Relaxed structures: P63mc PbI2(0001) [4H polytype] on P63/m LaBr3(10-10)

2 cells of PbI2(0001) on 1 of LaBr3(10-10), with [11-20] along [0001]; the film is strained by +0.7% and −1.2% in the plane and +0.3% along its normal. The learned potential PET-MAD placed the film on the substrate, for up to three pairs of terminations. DFT then relaxed up to 6 Å on each side of the interface, with the rest of the substrate held and the rest of the film rigid, and the same atoms of each slab alone.

The interface (18 Br, 16 I, 6 La and 8 Pb atoms), relaxed in r2SCAN+rVV10:
48
Lattice="4.5152 0 0 0 7.973 0 0 0 60.48" pbc="T T F"
Br 1.13 4.936 6.645
Br 1.13 1.825 8.113
La 3.39 4.005 8.427
Br 3.39 7.08 8.722
Br 1.129 4.815 10.383
La 1.128 7.946 10.661
Br 3.385 2.066 10.901
Br 3.386 6.712 12.369
Br 1.129 1.261 13.56
Br 1.129 5.865 15.027
La 3.386 0 15.266
Br 3.386 3.139 15.622
Br 1.129 0.847 17.212
La 1.129 3.987 17.568
Br 3.386 6.095 17.807
Br 3.386 2.725 19.274
Br 1.129 5.248 20.465
Br 1.129 1.919 21.932
La 3.386 4.023 22.187
Br 3.387 7.165 22.405
Br 1.129 4.879 24.115
La 1.129 7.971 24.376
Br 3.387 2.168 24.763
Br 3.387 6.948 26.078
I 1.129 0.598 28.814
I 3.384 4.397 28.863
Pb 3.386 7.126 30.644
Pb 1.127 3.143 30.784
I 3.384 1.724 32.612
I 1.128 5.848 32.567
I 1.126 0.43 35.903
I 3.383 4.417 35.903
Pb 3.382 1.776 37.789
Pb 1.124 5.763 37.789
I 1.126 3.12 39.678
I 3.384 7.107 39.678
I 1.124 0.473 42.984
I 3.381 4.459 42.984
Pb 1.125 3.113 44.871
Pb 3.383 7.099 44.871
I 3.381 1.769 46.759
I 1.123 5.755 46.759
I 1.135 0.407 50.061
I 3.393 4.393 50.061
Pb 3.383 1.757 51.945
Pb 1.126 5.743 51.945
I 1.119 3.107 53.838
I 3.377 7.093 53.838

The strained slab of P63mc PbI2(0001) [4H polytype] alone (16 I and 8 Pb atoms), relaxed in r2SCAN+rVV10:
24
Lattice="4.5152 0 0 0 7.973 0 0 0 38.4" pbc="T T F"
I 1.121 0.505 6.674
I 3.382 4.492 6.677
Pb 1.127 3.143 8.566
Pb 3.382 7.131 8.567
I 3.381 1.794 10.453
I 1.121 5.78 10.452
I 1.124 0.432 13.791
I 3.382 4.419 13.791
Pb 3.38 1.778 15.677
Pb 1.123 5.765 15.677
I 1.125 3.122 17.566
I 3.382 7.109 17.566
I 1.122 0.475 20.872
I 3.38 4.461 20.872
Pb 1.124 3.115 22.759
Pb 3.381 7.101 22.759
I 3.379 1.771 24.647
I 1.122 5.758 24.647
I 1.133 0.409 27.949
I 3.391 4.395 27.949
Pb 3.382 1.759 29.833
Pb 1.124 5.746 29.833
I 1.117 3.109 31.726
I 3.375 7.095 31.726
